Relaxed structures: P63/mmc Nb2AlC(0001) on Pnma SrHfO3(001)

11 cells of Nb2AlC(0001) on 2 of SrHfO3(001), with [5-4-10] along [010]; the film is strained by +4.9% and −1.8% in the plane and −1.3% along its normal. The learned potential PET-MAD placed the film on the substrate, for up to three pairs of terminations. DFT then relaxed up to 6 Å on each side of the interface, with the rest of the substrate held and the rest of the film rigid, and the same atoms of each slab alone.

The interface (22 Al, 22 C, 28 Hf, 44 Nb, 84 O and 28 Sr atoms), relaxed in r2SCAN+rVV10:
228
Lattice="0 8.1463 0 -11.558 0 0 0 0 46.08" pbc="T T F"
O -9.655 0.051 6.854
O -3.876 0.051 6.854
O -9.656 4.026 6.854
O -3.877 4.026 6.854
O -5.981 6.112 7.385
O -0.202 6.112 7.385
Sr -8.54 6.114 7.56
Sr -2.761 6.114 7.56
Sr -8.521 2.041 7.716
Sr -2.742 2.041 7.716
O -5.953 2.039 7.803
O -0.174 2.039 7.803
Hf -11.323 4.12 7.816
Hf -5.544 4.12 7.816
Hf -11.323 8.103 7.815
Hf -5.544 8.103 7.815
O -7.443 4.258 8.971
O -1.664 4.258 8.971
O -7.442 7.964 8.972
O -1.663 7.964 8.972
O -10.432 4.311 9.543
O -4.653 4.311 9.543
O -10.432 7.907 9.542
O -4.653 7.907 9.542
O -8.818 2.038 10.244
O -3.039 2.038 10.244
Hf -8.637 0.008 10.617
Hf -2.858 0.008 10.617
Hf -8.637 4.067 10.617
Hf -2.858 4.067 10.617
Sr -11.411 2.038 10.676
Sr -5.631 2.038 10.676
Sr -5.95 6.111 10.663
Sr -0.171 6.111 10.663
O -8.573 6.111 11.006
O -2.794 6.111 11.006
O -7.042 0.291 11.906
O -1.263 0.291 11.906
O -7.042 3.782 11.906
O -1.263 3.782 11.906
O -9.931 0.291 12.269
O -4.152 0.291 12.269
O -9.931 3.782 12.269
O -4.152 3.782 12.269
O -11.479 6.11 13.135
O -5.7 6.11 13.135
Hf -5.779 0 13.528
Hf 0 0 13.528
Sr -8.527 2.037 13.498
Sr -2.748 2.037 13.498
Hf -5.779 4.073 13.528
Hf 0 4.073 13.528
Sr -8.81 6.11 13.558
Sr -3.031 6.11 13.558
O -5.858 2.037 13.921
O -0.079 2.037 13.921
O -7.406 4.364 14.786
O -1.627 4.364 14.786
O -7.406 7.855 14.786
O -1.627 7.855 14.786
O -10.295 4.364 15.15
O -4.516 4.364 15.15
O -10.295 7.855 15.15
O -4.516 7.855 15.15
O -8.748 2.037 16.016
O -2.969 2.037 16.016
Hf -8.668 0 16.409
Hf -2.889 0 16.409
Sr -11.417 2.037 16.438
Sr -5.638 2.037 16.438
Hf -8.668 4.073 16.409
Hf -2.889 4.073 16.409
Sr -5.92 6.11 16.379
Sr -0.141 6.11 16.379
O -8.589 6.11 16.801
O -2.81 6.11 16.801
O -7.042 0.291 17.667
O -1.263 0.291 17.667
O -7.042 3.782 17.667
O -1.263 3.782 17.667
O -9.931 0.291 18.031
O -4.152 0.291 18.031
O -9.931 3.782 18.031
O -4.152 3.782 18.031
O -11.479 6.11 18.896
O -5.7 6.11 18.896
Hf -5.779 0 19.289
Hf 0 0 19.289
Sr -8.527 2.037 19.259
Sr -2.748 2.037 19.259
Hf -5.779 4.073 19.289
Hf 0 4.073 19.289
Sr -8.81 6.11 19.319
Sr -3.031 6.11 19.319
O -5.858 2.037 19.682
O -0.079 2.037 19.682
O -7.406 4.364 20.548
O -1.627 4.364 20.548
O -7.406 7.855 20.548
O -1.627 7.855 20.548
O -10.294 4.348 20.91
O -4.512 4.381 20.918
O -10.283 7.853 20.9
O -4.507 7.867 20.922
O -8.737 2.038 21.721
O -2.998 2.051 21.759
Sr -0.16 6.106 22.014
Sr -5.948 6.103 22.109
Hf -8.663 0.018 22.175
Hf -2.877 0.027 22.184
Sr -5.631 2.015 22.171
Sr -11.368 2.076 22.167
Hf -8.664 4.049 22.194
Hf -2.913 4.074 22.194
O -8.573 6.111 22.533
O -2.781 6.124 22.554
O -6.998 0.286 23.422
O -1.228 0.458 23.43
O -7.008 3.707 23.377
O -1.238 3.763 23.416
O -4.143 0.293 23.822
O -9.936 0.438 23.751
O -4.192 3.716 23.838
O -9.935 3.775 23.824
O -11.388 6.21 24.421
O -5.707 6.029 24.609
Sr -2.677 2.05 25.007
Hf -0.042 4.226 25.015
Sr -8.786 6.066 25.02
Sr -3.107 6.178 25.039
Hf -11.519 8.112 25.006
Hf -5.884 4.039 25.07
Hf -5.795 8.075 25.062
Sr -8.602 1.932 25.216
O -5.966 1.925 25.741
O 0 2.289 25.82
O -7.733 4.111 26.029
O -1.729 4.568 26.074
O -1.604 7.928 26.108
O -7.426 7.664 26.152
Al -10.003 0.037 27.694
Al -5.955 1.796 27.692
Al -11.475 2.485 27.708
Al -10.603 5.512 27.739
Al -8.026 3.909 27.796
Al -4.904 4.474 27.809
Al -1.92 4.817 27.835
Al -4.283 7.541 27.804
Al -7.3 7.344 27.893
Al -1.306 7.857 27.869
Al -3.127 2.063 28.055
Nb -7.933 1.763 29.822
Nb -9.025 6.932 29.948
Nb -11.148 1.014 29.994
Nb -1.624 3.254 30.023
Nb -10.03 3.965 29.963
Nb -6.827 4.807 30.005
Nb -3.686 5.538 29.999
Nb -0.584 6.215 29.971
Nb -2.715 0.312 30.087
Nb -4.773 2.576 30.094
Nb -5.823 7.777 30.061
C -7.625 0.063 31.199
C -9.689 2.228 31.157
C -6.589 3.017 31.186
C -0.216 4.48 31.215
C -8.644 5.206 31.186
C -5.466 6.01 31.236
C -10.749 7.431 31.222
C -4.451 0.827 31.3
C -1.3 1.52 31.273
C -3.366 3.781 31.261
C -2.318 6.711 31.268
Nb -9.352 0.527 32.422
Nb -8.312 3.474 32.412
Nb -10.388 5.695 32.44
Nb -7.266 6.46 32.443
Nb -6.236 1.295 32.462
Nb -3.04 2.027 32.51
Nb -11.442 2.742 32.454
Nb -5.147 4.259 32.47
Nb -1.976 4.973 32.474
Nb -4.097 7.2 32.49
Nb -0.934 7.919 32.48
Al -2.706 0.229 34.672
Al -11.112 0.969 34.672
Al -7.96 1.71 34.672
Al -4.807 2.45 34.672
Al -1.655 3.191 34.672
Al -10.061 3.932 34.672
Al -6.909 4.672 34.672
Al -3.756 5.413 34.672
Al -0.604 6.153 34.672
Al -9.01 6.894 34.672
Al -5.858 7.635 34.672
Nb -9.35 0.506 36.889
Nb -6.197 1.246 36.889
Nb -3.045 1.987 36.889
Nb -11.451 2.728 36.889
Nb -8.299 3.468 36.889
Nb -5.147 4.209 36.889
Nb -1.994 4.949 36.889
Nb -10.4 5.69 36.889
Nb -7.248 6.43 36.889
Nb -4.096 7.171 36.889
Nb -0.944 7.912 36.889
C -7.597 0.029 38.101
C -4.444 0.769 38.101
C -1.292 1.51 38.101
C -9.698 2.25 38.101
C -6.546 2.991 38.101
C -3.394 3.731 38.101
C -0.242 4.472 38.101
C -8.647 5.212 38.101
C -5.495 5.953 38.101
C -2.343 6.694 38.101
C -10.749 7.434 38.101
Nb -2.692 0.289 39.263
Nb -11.098 1.029 39.263
Nb -7.946 1.77 39.263
Nb -4.793 2.51 39.263
Nb -1.641 3.251 39.263
Nb -10.047 3.991 39.263
Nb -6.895 4.732 39.263
Nb -3.743 5.473 39.263
Nb -0.591 6.213 39.263
Nb -8.996 6.954 39.263
Nb -5.844 7.694 39.263

The strained slab of P63/mmc Nb2AlC(0001) alone (22 Al, 22 C and 44 Nb atoms), relaxed in r2SCAN+rVV10:
88
Lattice="0 8.1463 0 -11.558 0 0 0 0 25.6" pbc="T T F"
Al -9.298 0.691 7.066
Al -6.146 1.431 7.065
Al -2.994 2.171 7.065
Al -11.399 2.913 7.066
Al -8.247 3.653 7.066
Al -5.095 4.393 7.066
Al -1.942 5.134 7.066
Al -10.348 5.875 7.066
Al -7.196 6.615 7.065
Al -4.044 7.356 7.066
Al -0.892 8.096 7.065
Nb -2.642 0.416 9.262
Nb -11.048 1.156 9.262
Nb -7.896 1.897 9.262
Nb -4.744 2.638 9.262
Nb -1.591 3.378 9.262
Nb -9.997 4.119 9.262
Nb -6.845 4.859 9.262
Nb -3.693 5.6 9.262
Nb -0.541 6.34 9.262
Nb -8.946 7.081 9.262
Nb -5.794 7.822 9.262
C -7.557 0.141 10.492
C -4.404 0.882 10.492
C -1.252 1.622 10.492
C -9.658 2.363 10.492
C -6.506 3.103 10.492
C -3.354 3.844 10.492
C -0.202 4.584 10.492
C -8.607 5.325 10.492
C -5.455 6.066 10.492
C -2.303 6.806 10.492
C -10.709 7.547 10.492
Nb -9.318 0.617 11.725
Nb -6.165 1.358 11.725
Nb -3.013 2.098 11.725
Nb -11.419 2.839 11.725
Nb -8.267 3.579 11.725
Nb -5.115 4.32 11.725
Nb -1.962 5.061 11.725
Nb -10.368 5.801 11.725
Nb -7.216 6.542 11.725
Nb -4.064 7.282 11.725
Nb -0.912 8.023 11.725
Al -2.666 0.333 13.93
Al -11.072 1.074 13.93
Al -7.92 1.815 13.93
Al -4.767 2.555 13.93
Al -1.615 3.296 13.93
Al -10.021 4.036 13.93
Al -6.869 4.777 13.93
Al -3.717 5.517 13.93
Al -0.564 6.258 13.93
Al -8.97 6.998 13.93
Al -5.818 7.739 13.93
Nb -9.31 0.61 16.147
Nb -6.157 1.351 16.147
Nb -3.005 2.091 16.147
Nb -11.411 2.832 16.147
Nb -8.259 3.573 16.147
Nb -5.107 4.313 16.147
Nb -1.955 5.054 16.147
Nb -10.36 5.794 16.147
Nb -7.208 6.535 16.147
Nb -4.056 7.275 16.147
Nb -0.904 8.016 16.147
C -7.557 0.133 17.359
C -4.404 0.874 17.359
C -1.252 1.614 17.359
C -9.658 2.355 17.359
C -6.506 3.095 17.359
C -3.354 3.836 17.359
C -0.202 4.576 17.359
C -8.607 5.317 17.359
C -5.455 6.057 17.359
C -2.303 6.798 17.359
C -10.709 7.539 17.359
Nb -2.652 0.393 18.521
Nb -11.058 1.134 18.521
Nb -7.905 1.874 18.521
Nb -4.753 2.615 18.521
Nb -1.601 3.355 18.521
Nb -10.007 4.096 18.521
Nb -6.855 4.837 18.521
Nb -3.703 5.577 18.521
Nb -0.55 6.318 18.521
Nb -8.956 7.058 18.521
Nb -5.804 7.799 18.521
